Relaxed surfaces of WSc2Al3 (R-3m)

Miller indices refer to the conventional cell with roughly a = 5.4 Å, c = 13.0 Å. A slab's termination, or an adsorbate's site, needn't be the most stable one. Unless it was free, the lattice is the bulk crystal's, which may come from another functional.

A (10-11) slab (24 Al, 16 Sc and 8 W atoms, net moment 0.9 μB), relaxed in r2SCAN with the first 26 atoms held:
48
Lattice="5.3284 0 0 -0.0859 9.2781 0 0 0 32.4197" pbc="T T F"
Sc 1.399 0.816 11.83
Sc 4.02 5.455 11.83
Al 4.009 2.34 12.394
Al 1.302 6.979 12.394
Sc 1.291 3.863 12.958
Sc 3.912 8.502 12.958
Al 0.031 1.573 14.584
W 2.696 1.573 14.584
Al 4.006 3.893 14.584
W -0.012 6.212 14.584
Al 2.653 6.212 14.584
Al 1.299 8.532 14.584
Sc 1.393 3.922 16.21
Sc 4.014 8.561 16.21
Al 1.382 0.807 16.774
Al 4.003 5.446 16.774
Sc 3.992 2.33 17.338
Sc 1.285 6.969 17.338
W 0.069 0.04 18.964
Al 2.733 0.04 18.964
Al 1.379 2.36 18.964
Al 0.026 4.679 18.964
W 2.69 4.679 18.964
Al 4 6.999 18.964
Sc 4.094 2.389 20.59
Sc 1.387 7.028 20.59
Sc 4.07 2.36 7.698
Al 1.392 3.721 7.927
Al 3.829 8.642 8.019
Sc 1.3 0.715 8.677
Sc 3.914 5.446 8.683
Al 4.008 0.774 10.242
Al 2.635 3.119 10.213
W 5.293 3.109 10.165
Al 1.299 5.413 10.161
Al -0.059 7.738 10.187
W 2.618 7.727 10.199
Al 1.428 3.933 21.164
Al 3.999 8.548 21.159
Sc 1.333 0.781 21.693
Sc 3.97 5.431 21.96
W 0.115 3.023 23.162
W 2.52 7.844 23.155
Al 4.03 0.817 23.402
Al 2.775 3.129 23.452
Al 1.305 5.455 23.463
Al 5.217 7.711 23.468
Sc 1.385 0.789 24.696

A (10-11) slab (12 Al, 8 Sc and 4 W atoms, net moment 0.1 μB), relaxed in r2SCAN with the first 12 atoms held:
24
Lattice="5.3284 0 0 -2.6212 4.639 0 0 0 30.7936" pbc="T T F"
Al 1.316 0.787 11.83
W 0.006 3.106 11.83
Al 2.67 3.106 11.83
Sc 3.93 0.816 13.456
Al 1.319 2.34 14.02
Sc -1.291 3.863 14.584
Al -0.031 1.573 16.21
W 2.633 1.573 16.21
Al 1.322 3.893 16.21
Sc -1.393 3.922 17.836
Al 3.946 0.807 18.4
Sc 1.336 2.33 18.964
Al 2.639 0.037 7.346
Al 3.973 2.323 7.346
W 5.297 0.018 7.668
Sc 1.293 2.355 8.846
Al -1.278 3.855 9.638
Sc 4.062 0.739 10.17
Al 2.582 0.027 20.615
W 5.243 0.05 20.582
Al 3.954 2.378 20.615
Sc 1.295 2.354 22.09
Al -1.346 3.895 22.916
Sc 4.013 0.768 23.113

A (11-20) slab (24 Al, 16 Sc and 8 W atoms, net moment 0.2 μB), relaxed in r2SCAN:
48
Lattice="9.2041 0 0 3.121 8.7598 0 0 0 25.6423" pbc="T T F"
Al 3.882 4.554 7.575
Al 5.401 8.586 7.575
Al 3.081 2.19 8.631
Al 9.244 6.57 8.666
Sc 9.343 1.648 8.905
Sc 6.024 2.732 8.905
Sc 6.246 6.062 8.871
Sc 3.038 7.077 8.871
W 1.632 4.459 8.968
W 7.651 8.681 8.968
Al 6.927 0.007 10.01
Al 8.44 4.373 10.01
Al 2.303 0.039 10.196
Al 3.86 4.341 10.196
W 0.008 0.017 11.437
W 6.155 4.363 11.437
Sc 4.659 1.604 11.476
Al 7.683 2.19 11.464
Sc 1.504 2.776 11.476
Sc 10.817 6.001 11.451
Al 4.642 6.57 11.53
Sc 7.671 7.139 11.451
Al 8.47 4.39 12.765
Al 10.018 8.75 12.765
Al 3.868 4.39 12.877
Al 5.416 8.75 12.877
Al 9.244 6.57 14.112
W 4.61 0.017 14.205
Sc 9.261 1.604 14.167
Al 3.081 2.19 14.178
Sc 6.106 2.776 14.167
W 10.757 4.363 14.205
Sc 6.215 6.001 14.192
Sc 3.068 7.139 14.192
Al 6.905 0.039 15.446
Al 8.462 4.341 15.446
Al 2.325 0.007 15.632
Al 3.838 4.373 15.632
Sc 4.741 1.648 16.737
Sc 1.422 2.732 16.737
W 6.234 4.459 16.675
W 12.253 8.681 16.675
Sc 10.848 6.062 16.771
Sc 7.64 7.077 16.771
Al 7.683 2.19 17.011
Al 4.642 6.57 16.976
Al 8.484 4.554 18.067
Al 10.003 8.586 18.067

A (02-21) slab (30 Al, 20 Sc and 10 W atoms, net moment 0.2 μB), relaxed in r2SCAN:
60
Lattice="9.2041 0 0 3.121 10.2754 0 0 0 26.3474" pbc="T T F"
W 6.189 3.73 7.862
Sc 1.632 5.132 8.429
Sc 3.207 10.247 8.442
Al 8.563 3.002 8.457
Al 4.599 5.628 8.544
Al 10.043 8.176 8.526
Al 3.804 3.036 8.553
Al 5.382 8.24 8.646
Al 3.002 0.444 8.655
Sc 6.122 1.081 8.933
Sc 7.602 5.968 8.926
W 1.548 2.352 9.787
W 3.105 7.456 9.752
Sc 7.785 8.853 10.539
Sc 6.213 3.72 10.603
Al 9.998 6.778 10.839
Al 10.78 9.344 10.84
Al 3.866 1.595 10.862
Al 8.457 1.634 10.879
Al 9.234 4.204 10.872
Al 5.429 6.794 10.865
Sc 3.056 4.689 11.17
Sc 4.594 9.816 11.215
W 6.161 0.92 12.063
W 7.736 6.073 12.052
Sc 1.619 2.32 12.883
Sc 3.185 7.446 12.903
Al 3.851 0.215 13.171
Al 8.455 0.21 13.176
Al 4.642 2.793 13.174
Al 5.433 5.372 13.177
Al 10.033 5.377 13.171
Al 6.202 7.931 13.174
Sc 9.219 8.416 13.444
Sc 7.664 3.266 13.464
W 3.122 4.667 14.284
W 4.668 9.789 14.295
Sc 7.811 6.045 15.133
Sc 6.228 0.897 15.177
Al 9.254 1.383 15.475
Al 5.418 3.992 15.486
Al 10.03 3.953 15.468
Al 10.829 6.518 15.507
Al 6.975 9.068 15.483
Al 11.611 9.083 15.508
Sc 3.071 1.866 15.744
Sc 4.62 7.009 15.808
W 7.735 3.234 16.561
W 9.299 8.405 16.595
Sc 3.162 4.506 17.414
Sc 4.802 9.894 17.421
Al 6.281 5.142 17.692
Al 7.022 7.621 17.701
Al 5.479 2.55 17.794
Al 2.362 7.686 17.822
Al 7.805 10.234 17.804
Sc 7.652 0.454 17.918
Al 9.925 2.584 17.891
Sc 9.198 5.615 17.905
W 3.094 1.857 18.485

A (21-31) slab (36 Al, 24 Sc and 12 W atoms, net moment 3.4 μB), relaxed in r2SCAN:
72
Lattice="10.6567 0 0 -2.5468 11.6663 0 0 0 25.3499" pbc="T T F"
Al 1.556 6.451 7.56
Sc 1.344 1.54 7.91
Sc 6.69 1.605 7.906
Al 0.026 4.289 8.214
Al 5.368 4.291 8.231
Al 3.958 9.977 8.337
Al -1.389 10.005 8.371
W 2.714 4.284 8.514
W 8.009 4.179 8.614
Sc -1.201 6.981 9.007
Sc 4.062 6.96 9.01
Al 4.039 2.144 9.124
Al 9.405 2.129 9.144
Sc 1.33 8.907 9.41
Sc 6.687 8.975 9.48
W 5.354 -0.001 10.015
Al 6.676 5.88 9.984
Al 0.135 11.635 10.034
Al 5.456 11.635 10.047
W 0.02 0.013 10.051
Al 1.344 5.805 10.085
Sc 1.44 2.734 10.71
Sc 6.782 2.738 10.698
Al -1.236 9.519 10.944
Al 4.088 9.517 10.922
Sc 4.006 4.613 11.148
Sc 9.298 4.617 11.131
Al 4.038 1.506 11.793
Al 9.362 1.512 11.818
W 0.082 7.379 11.795
Al 2.739 7.366 11.818
W 5.404 7.375 11.76
Al 8.064 7.369 11.808
Sc 1.481 10.101 12.424
Sc 6.809 10.105 12.452
Al 1.394 5.214 12.675
Al 6.722 5.214 12.675
Sc 1.306 0.328 12.926
Sc 6.635 0.324 12.898
Al 0.048 3.063 13.532
Al 5.381 3.06 13.542
Al 4.082 8.917 13.532
W 2.706 3.05 13.555
W 8.04 3.054 13.589
Al -1.25 8.923 13.556
Sc -1.218 5.816 14.202
Sc 4.146 5.812 14.219
Al 4.024 0.91 14.406
Al 9.356 0.912 14.428
Sc 1.347 7.695 14.64
Sc 6.662 7.691 14.652
Al 1.444 4.624 15.265
W 2.767 10.416 15.299
W 8.09 10.43 15.334
Al 0.106 10.461 15.316
Al 5.441 10.46 15.303
Al 6.768 4.549 15.366
Sc 1.457 1.522 15.94
Sc 6.757 1.454 15.87
Al -1.252 8.285 16.226
Al 4.039 8.3 16.206
Sc 3.988 3.448 16.343
Sc 9.382 3.469 16.34
W 5.435 6.25 16.736
W 0.073 6.145 16.835
Al 4.176 0.424 16.979
Al 9.486 0.452 17.013
Al 2.761 6.14 17.136
Al 8.076 6.138 17.119
Sc 6.754 8.824 17.444
Sc 1.443 8.889 17.44
Al 1.232 3.978 17.79

A (11-23) slab (36 Al, 24 Sc and 12 W atoms, net moment 0.2 μB), relaxed in r2SCAN:
72
Lattice="5.3284 0 0 0.0628 17.7999 0 0 0 28.598" pbc="T T F"
Al 3.863 16.643 7.608
Al 5.324 0.793 8.492
Sc 3.985 3.638 8.451
Al 2.695 9.597 8.514
Sc 1.325 12.423 8.452
Al 4.032 14.237 8.514
Al 1.411 5.477 8.558
W 2.688 0.804 8.805
W 0.08 9.692 8.839
Sc 1.437 15.793 8.91
Sc 4.1 6.933 8.956
Al 1.319 2.879 9.65
Al 3.994 11.733 9.667
Sc 1.322 7.753 10.646
Sc 3.991 16.643 10.636
Al 2.648 4.883 10.841
W 5.307 4.884 10.78
W 2.646 13.739 10.818
Al 5.318 13.773 10.813
Al 1.295 0.435 10.916
Al 3.987 9.323 10.925
Sc 4.02 2.017 11.108
Sc 1.364 10.889 11.12
Al 4.023 6.879 12.039
Al 1.372 15.768 12.02
Sc 1.304 2.857 12.899
Sc 3.984 11.754 12.892
Al 4.024 4.452 13.12
Al 1.371 13.344 13.117
W 0.009 0 13.176
Al 0.042 8.889 13.202
W 2.712 8.899 13.202
Al 2.729 17.788 13.191
Sc 1.415 6.064 13.416
Sc 4.084 14.962 13.406
Al 4.015 2.02 14.299
Al 1.382 10.92 14.299
Sc 4.008 6.878 15.192
Sc 1.349 15.776 15.182
W 2.693 4.04 15.422
Al 0.035 4.052 15.407
W 0.052 12.941 15.396
Al 2.722 12.951 15.396
Al 1.393 8.496 15.481
Al 4.069 17.388 15.478
Sc 1.397 1.183 15.699
Sc 4.108 10.086 15.706
Al 1.392 6.071 16.578
Al 4.069 14.961 16.559
Sc 4.01 2.023 17.49
Sc 1.4 10.951 17.478
Al 1.406 3.605 17.682
Al 4.105 12.517 17.673
W 0.118 8.101 17.78
Al 2.775 8.067 17.785
Al 0.116 16.957 17.757
W 2.785 16.956 17.818
Sc 4.101 5.197 17.962
Sc 1.442 14.087 17.952
Al 1.382 1.161 18.948
Al 4.098 10.106 18.931
Sc 3.992 14.907 19.642
Sc 1.327 6.047 19.688
W 0.013 3.236 19.793
W 2.684 12.148 19.759
Al 1.354 16.363 20.04
Sc 4.045 0.402 20.147
Al 2.706 3.247 20.106
Al 4.06 7.603 20.084
Sc 1.439 9.417 20.146
Al 0.069 12.243 20.084
Al 4.23 5.197 20.99

A (01-12) slab (18 Al, 12 Sc and 6 W atoms, net moment 0.7 μB), relaxed in r2SCAN:
36
Lattice="5.3284 0 0 -0.0116 10.7389 0 0 0 26.2523" pbc="T T F"
Al 0.132 2.684 7.391
W 2.869 2.686 7.757
Sc 4.059 0.163 8.504
Sc 4.054 5.218 8.493
Al 1.403 4.067 9.339
Al 1.397 6.783 9.336
Al 1.408 1.312 9.355
Al 1.375 9.34 9.358
Sc 4.102 2.692 10.273
Sc 4.172 8.052 10.32
W 0.063 5.372 11.222
Al 2.732 5.431 11.209
Al 2.729 10.684 11.219
W 0.07 0.008 11.252
Sc 1.392 2.687 12.214
Sc 1.398 8.056 12.233
Al 4.095 1.345 13.126
Al 4.089 4.037 13.11
Al 4.089 6.715 13.126
Al 4.089 9.393 13.142
Sc 1.469 0.003 14.039
Sc 1.452 5.374 14.019
Al 0.121 2.746 15.034
W 2.792 2.683 15.001
Al 0.119 7.999 15.043
W 2.787 8.058 15.03
Sc 4.007 5.378 15.933
Sc 4.088 -0.001 15.98
Al 1.454 1.379 16.897
Al 1.475 4.09 16.894
Al 1.454 6.647 16.916
Al 1.447 9.362 16.913
Sc 4.131 2.527 17.749
Sc 4.124 8.211 17.759
W 5.321 0.005 18.496
Al 2.73 0.007 18.862

A (12-32) slab (42 Al, 28 Sc and 14 W atoms, net moment 0.1 μB), relaxed in r2SCAN:
84
Lattice="9.2812 0 0 2.9803 13.7456 0 0 0 26.7809" pbc="T T F"
Al 6.103 8.828 7.591
W 4.715 1.925 7.812
Sc 6.713 0.085 8.038
Sc 3.801 6.831 8.127
Al 6.974 3.113 8.216
Al 6.723 13.333 8.208
Al 9.905 6.508 8.315
Al 3.799 9.92 8.332
Sc 6.945 6.084 8.79
Sc 3.79 12.836 8.86
Al 10.83 10.954 9.115
Al 4.694 4.121 9.151
W 6.084 10.962 9.249
W 9.14 4.157 9.282
Sc 2.393 2.11 9.573
Sc 8.381 9 9.582
Al 8.554 1.688 9.849
Al 2.235 5.133 9.981
Al 5.266 8.564 10.047
Al 8.407 11.98 9.95
Sc 5.349 1.324 10.414
Sc 2.183 8.18 10.416
W 4.557 6.14 10.846
W 10.737 13.071 10.757
Al 9.207 6.187 10.864
Al 6.084 13.041 10.854
Sc 6.973 4.13 11.295
Sc 3.818 10.985 11.317
Al 9.983 10.61 11.612
Al 0.773 0.324 11.667
Al 3.798 3.764 11.715
Al 6.868 7.197 11.728
Sc 9.993 3.357 12.072
Sc 6.839 10.231 12.105
Al 7.719 1.333 12.499
W 9.202 8.209 12.54
W 3.063 1.347 12.565
Al 4.55 8.189 12.586
Sc 8.413 13.064 12.948
Sc 2.265 6.192 13.009
Al 5.375 2.368 13.39
Al 8.439 5.805 13.398
Al 2.224 9.241 13.39
Al 5.29 12.676 13.382
Sc 5.316 5.417 13.833
Sc 11.465 12.289 13.772
W 7.686 3.388 14.215
W 4.527 10.273 14.241
Al 9.18 10.292 14.195
Al 3.03 3.402 14.281
Sc 0.756 1.378 14.709
Sc 6.891 8.25 14.676
Al 6.951 0.971 15.066
Al 9.977 4.411 15.114
Al 6.862 11.284 15.053
Al 3.747 7.871 15.169
Sc 3.776 0.606 15.486
Sc 9.912 7.496 15.463
Al 7.646 5.44 15.927
Al 4.523 12.295 15.916
W 9.173 12.341 15.935
W 2.993 5.411 16.023
Sc 5.4 3.411 16.367
Sc 2.266 10.302 16.365
Al 8.464 9.917 16.734
Al 5.323 6.501 16.831
Al 11.495 13.348 16.8
Al 2.195 3.047 16.932
Sc 8.356 2.625 17.208
Sc 5.348 9.481 17.199
W 1.61 0.579 17.499
W 7.646 7.519 17.532
Al 6.056 0.615 17.63
Al 2.899 7.527 17.666
Sc 9.94 5.645 17.921
Sc 6.784 12.397 17.991
Al 9.93 8.562 18.449
Al 3.825 11.973 18.465
Al 3.775 1.622 18.565
Al 7.007 5.148 18.573
Sc 4.036 4.65 18.743
Sc 9.928 11.65 18.653
W 6.035 2.811 18.969
Al 7.627 9.653 19.189
